Relaxed structures: Pnma SrCO3(001) on Pbcn MgNb2O6(100)

1 cell of SrCO3(001) on 1 of MgNb2O6(100), with [010] along [001]; the film is strained by −1.8% and −3.9% in the plane and +2.6% along its normal. The learned potential PET-MAD placed the film on the substrate, for up to three pairs of terminations. DFT then relaxed up to 6 Å on each side of the interface, with the rest of the substrate held and the rest of the film rigid, and the same atoms of each slab alone.

The interface (10 C, 6 Mg, 12 Nb, 66 O and 10 Sr atoms), relaxed in r2SCAN+rVV10:
104
Lattice="5.0143 0 0 0 5.6844 0 0 0 56" pbc="T T F"
Mg 3.998 4.141 7.243
O 3.194 2.431 7.582
O 0.052 0.307 7.801
O 0.667 3.428 7.76
O 2.66 5.32 7.86
Nb 3.706 1.192 8.75
Nb 1.221 4.658 8.924
O 2.055 0.807 9.986
O 4.57 4.962 10.065
O 4.615 2.15 10.203
O 2.126 3.562 10.242
Nb 1.233 1.805 11.433
Nb 3.752 3.886 11.443
O 2.867 2.243 12.348
O 0.36 3.442 12.348
O 0.442 0.645 12.571
O 2.949 5.04 12.571
Mg 3.761 0.938 13.692
Mg 1.254 4.747 13.692
O 2.065 0.645 14.813
O 4.572 5.04 14.813
O 4.654 2.243 15.036
O 2.147 3.442 15.036
Nb 1.264 1.794 15.948
Nb 3.771 3.89 15.948
O 2.911 2.14 17.148
O 0.403 3.544 17.148
O 0.403 0.702 17.314
O 2.911 4.982 17.314
Nb 3.771 1.048 18.514
Nb 1.264 4.636 18.514
O 2.147 0.6 19.426
O 4.654 5.085 19.426
O 4.572 2.197 19.649
O 2.065 3.487 19.649
Mg 1.254 1.904 20.77
Mg 3.761 3.78 20.77
O 2.949 2.197 21.891
O 0.442 3.487 21.891
O 0.36 0.6 22.115
O 2.867 5.085 22.115
Nb 3.752 1.053 23.031
Nb 1.245 4.638 23.023
O 2.126 0.681 24.242
O 4.636 5.004 24.249
O 4.615 2.121 24.405
O 2.097 3.566 24.395
Nb 1.224 1.73 25.621
Nb 3.722 3.917 25.585
O 2.823 2.287 26.453
O 0.295 3.354 26.54
O 0.607 0.567 26.85
O 3.048 4.98 26.861
Mg 1.317 4.568 27.802
Sr 3.905 1.523 28.525
O 1.462 2.734 28.878
O 0.185 5.227 29.543
O 2.384 5.402 29.564
C 1.391 2.553 30.151
C 1.283 5.337 30.22
O 0.243 2.426 30.717
O 2.469 2.448 30.837
O 1.274 5.285 31.497
Sr 3.816 4.404 31.604
Sr 1.305 1.621 33.032
O 3.811 0.753 33.136
O 2.694 3.588 33.858
O 4.926 3.583 33.858
C 3.811 0.725 34.423
C 3.81 3.568 34.504
O 2.696 0.743 35.07
O 4.927 0.739 35.07
O 3.811 3.598 35.798
Sr 1.303 4.464 35.908
Sr 3.812 1.577 37.331
O 1.303 2.443 37.442
O 0.19 5.3 38.167
O 2.42 5.304 38.168
C 1.304 2.478 38.735
C 1.304 5.321 38.815
O 0.188 2.46 39.381
O 2.42 2.462 39.381
O 1.303 5.288 40.108
Sr 3.812 4.422 40.219
Sr 1.303 1.626 41.641
O 3.811 0.759 41.75
O 2.694 3.588 42.48
O 4.926 3.583 42.48
C 3.811 0.725 43.044
C 3.81 3.568 43.126
O 2.696 0.743 43.691
O 4.927 0.739 43.691
O 3.81 3.608 44.412
Sr 1.304 4.455 44.527
Sr 3.812 1.583 45.936
O 1.303 2.427 46.073
O 0.197 5.315 46.809
O 2.412 5.317 46.81
C 1.304 2.462 47.375
C 1.304 5.289 47.475
O 0.183 2.46 47.992
O 2.426 2.462 47.989
Sr 3.813 4.361 48.606
O 1.303 5.156 48.743

The strained slab of Pnma SrCO3(001) alone (10 C, 30 O and 10 Sr atoms), relaxed in r2SCAN+rVV10:
50
Lattice="5.0143 0 0 0 5.6844 0 0 0 33.6" pbc="T T F"
O 1.312 2.34 6.84
Sr 3.82 1.535 6.965
O 0.19 5.319 7.591
O 2.435 5.319 7.592
C 1.313 2.46 8.111
C 1.312 5.316 8.206
O 0.203 2.482 8.775
O 2.423 2.483 8.775
O 1.312 5.279 9.509
Sr 3.82 4.439 9.635
Sr 1.312 1.625 11.042
O 3.819 0.777 11.161
O 2.702 3.599 11.884
O 4.935 3.593 11.883
C 3.819 0.735 12.448
C 3.818 3.578 12.529
O 4.935 0.749 13.095
O 2.704 0.753 13.095
O 3.819 3.608 13.823
Sr 1.311 4.474 13.934
Sr 3.821 1.587 15.356
O 1.311 2.453 15.467
O 0.198 5.31 16.192
O 2.428 5.314 16.193
C 1.312 2.488 16.76
C 1.313 5.331 16.84
O 0.196 2.47 17.406
O 2.428 2.472 17.407
O 1.311 5.298 18.133
Sr 3.821 4.432 18.244
Sr 1.312 1.636 19.667
O 3.82 0.769 19.775
O 2.702 3.599 20.505
O 4.935 3.593 20.505
C 3.819 0.735 21.069
C 3.818 3.578 21.151
O 4.935 0.749 21.716
O 2.704 0.753 21.716
O 3.818 3.618 22.437
Sr 1.312 4.465 22.552
Sr 3.82 1.593 23.962
O 1.311 2.437 24.099
O 0.206 5.325 24.834
O 2.42 5.327 24.836
C 1.312 2.472 25.401
C 1.312 5.299 25.5
O 0.192 2.47 26.018
O 2.434 2.472 26.015
Sr 3.822 4.371 26.631
O 1.311 5.166 26.769
